Relaxed surfaces of La2Ni2In (Pbam)

Miller indices refer to the conventional cell with roughly a = 7.5 Å, b = 15.4 Å, c = 3.9 Å. A slab's termination, or an adsorbate's site, needn't be the most stable one. Unless it was free, the lattice is the bulk crystal's, which may come from another functional.

A (110) slab (8 In, 16 La and 16 Ni atoms), relaxed in r2SCAN+rVV10:
40
Lattice="3.8693 0 0 0 17.115 0 0 0 28.4723" pbc="T T F"
In 1.935 16.416 7.834
La 0 5.965 8.652
Ni 1.935 13.896 8.653
La 0 11.7 8.824
In 1.935 8.777 8.92
La 0 2.014 9.222
Ni 1.935 4.213 9.912
La 0 15.26 10.266
Ni 1.935 0.364 10.475
Ni 1.935 6.544 10.653
Ni 1.935 10.728 10.771
Ni 1.935 13.169 10.853
Ni 1.935 2.515 11.609
La 0 8.561 11.659
La 0 4.68 12.201
La 0 12.122 12.673
La 0 0.729 12.954
In 1.935 14.931 13.05
Ni 1.935 10.007 13.401
In 1.935 7.047 13.975
In 1.935 2.988 14.497
Ni 1.935 0.028 15.071
In 1.935 12.219 15.422
La 0 9.307 15.519
La 0 15.028 15.799
La 0 5.355 16.272
La 0 1.474 16.813
Ni 1.935 7.52 16.863
Ni 1.935 13.981 17.62
Ni 1.935 16.422 17.701
Ni 1.935 3.491 17.819
Ni 1.935 9.671 17.997
La 0 11.89 18.206
Ni 1.935 5.822 18.56
La 0 8.021 19.251
In 1.935 1.258 19.553
La 0 15.45 19.649
La 0 4.07 19.82
Ni 1.935 13.254 19.819
In 1.935 10.734 20.638

A (110) slab with O added as an adsorbate (16 In, 32 La, 32 Ni and 1 O atoms), relaxed in r2SCAN+rVV10 with the first 56 atoms held:
81
Lattice="7.7386 0 0 0 17.115 0 0 0 28.4723" pbc="T T F"
In 1.935 16.416 6.584
In 5.804 16.416 6.584
La 0 5.965 7.402
La 3.869 5.965 7.402
Ni 1.935 13.896 7.403
Ni 5.804 13.896 7.403
La 0 11.7 7.574
La 3.869 11.7 7.574
In 1.935 8.777 7.67
In 5.804 8.777 7.67
La 0 2.014 7.972
La 3.869 2.014 7.972
Ni 1.935 4.213 8.662
Ni 5.804 4.213 8.662
La 0 15.26 9.016
La 3.869 15.26 9.016
Ni 1.935 0.364 9.225
Ni 5.804 0.364 9.225
Ni 1.935 6.544 9.403
Ni 5.804 6.544 9.403
Ni 1.935 10.728 9.521
Ni 5.804 10.728 9.521
Ni 1.935 13.169 9.603
Ni 5.804 13.169 9.603
Ni 1.935 2.515 10.359
Ni 5.804 2.515 10.359
La 0 8.561 10.409
La 3.869 8.561 10.409
La 0 4.68 10.951
La 3.869 4.68 10.951
La 0 12.122 11.423
La 3.869 12.122 11.423
La 0 0.729 11.704
La 3.869 0.729 11.704
In 1.935 14.931 11.8
In 5.804 14.931 11.8
Ni 1.935 10.007 12.151
Ni 5.804 10.007 12.151
In 1.935 7.047 12.725
In 5.804 7.047 12.725
In 1.935 2.988 13.247
In 5.804 2.988 13.247
Ni 1.935 0.028 13.821
Ni 5.804 0.028 13.821
In 1.935 12.219 14.172
In 5.804 12.219 14.172
La 0 9.307 14.269
La 3.869 9.307 14.269
La 0 15.028 14.549
La 3.869 15.028 14.549
La 0 5.355 15.022
La 3.869 5.355 15.022
La 0 1.474 15.563
La 3.869 1.474 15.563
Ni 1.935 7.52 15.613
Ni 5.804 7.52 15.613
Ni 5.81 3.419 16.431
Ni 1.91 13.963 16.403
Ni 5.824 13.977 16.405
Ni 1.917 16.406 16.437
Ni 5.812 16.415 16.432
Ni 1.91 3.486 16.582
Ni 5.787 9.641 16.752
Ni 1.952 9.652 16.757
La 3.873 11.889 16.867
La 7.731 11.823 17.042
Ni 5.813 5.854 17.227
Ni 1.912 5.796 17.308
La 3.876 7.885 18.014
La 0.013 7.985 17.997
In 1.88 1.228 18.286
In 5.839 1.219 18.3
La 3.859 15.429 18.383
La 7.731 15.386 18.38
Ni 2.044 13.168 18.582
Ni 5.678 13.162 18.584
La 3.926 4.019 18.69
La 7.642 4.08 18.723
O 5.751 5.278 19.118
In 2.16 10.646 19.373
In 5.571 10.647 19.382

A (110) slab with O added as an adsorbate (16 In, 32 La, 32 Ni and 1 O atoms), relaxed in r2SCAN+rVV10 with the first 56 atoms held:
81
Lattice="7.7386 0 0 0 17.115 0 0 0 28.4723" pbc="T T F"
In 1.935 16.416 6.584
In 5.804 16.416 6.584
La 0 5.965 7.402
La 3.869 5.965 7.402
Ni 1.935 13.896 7.403
Ni 5.804 13.896 7.403
La 0 11.7 7.574
La 3.869 11.7 7.574
In 1.935 8.777 7.67
In 5.804 8.777 7.67
La 0 2.014 7.972
La 3.869 2.014 7.972
Ni 1.935 4.213 8.662
Ni 5.804 4.213 8.662
La 0 15.26 9.016
La 3.869 15.26 9.016
Ni 1.935 0.364 9.225
Ni 5.804 0.364 9.225
Ni 1.935 6.544 9.403
Ni 5.804 6.544 9.403
Ni 1.935 10.728 9.521
Ni 5.804 10.728 9.521
Ni 1.935 13.169 9.603
Ni 5.804 13.169 9.603
Ni 1.935 2.515 10.359
Ni 5.804 2.515 10.359
La 0 8.561 10.409
La 3.869 8.561 10.409
La 0 4.68 10.951
La 3.869 4.68 10.951
La 0 12.122 11.423
La 3.869 12.122 11.423
La 0 0.729 11.704
La 3.869 0.729 11.704
In 1.935 14.931 11.8
In 5.804 14.931 11.8
Ni 1.935 10.007 12.151
Ni 5.804 10.007 12.151
In 1.935 7.047 12.725
In 5.804 7.047 12.725
In 1.935 2.988 13.247
In 5.804 2.988 13.247
Ni 1.935 0.028 13.821
Ni 5.804 0.028 13.821
In 1.935 12.219 14.172
In 5.804 12.219 14.172
La 0 9.307 14.269
La 3.869 9.307 14.269
La 0 15.028 14.549
La 3.869 15.028 14.549
La 0 5.355 15.022
La 3.869 5.355 15.022
La 0 1.474 15.563
La 3.869 1.474 15.563
Ni 1.935 7.52 15.613
Ni 5.804 7.52 15.613
Ni 1.966 13.964 16.359
Ni 5.779 13.972 16.401
Ni 1.958 16.41 16.44
Ni 1.916 3.421 16.521
Ni 5.765 16.418 16.451
Ni 5.749 3.515 16.682
Ni 5.922 9.644 16.728
La 0.01 11.9 16.847
Ni 1.918 9.584 16.867
La 3.906 11.817 17.058
Ni 1.926 5.682 17.168
Ni 5.801 5.859 17.33
La 0.255 7.817 18.208
La 3.918 8.011 18.161
In 2.061 1.275 18.291
In 5.622 1.269 18.31
La 3.865 15.375 18.402
La 7.737 15.505 18.371
La 7.66 3.937 18.529
Ni 5.995 13.169 18.572
Ni 1.812 13.266 18.553
La 3.688 4.343 18.712
O 2.328 6.481 18.911
In 6.127 10.64 19.358
In 1.703 10.784 19.405
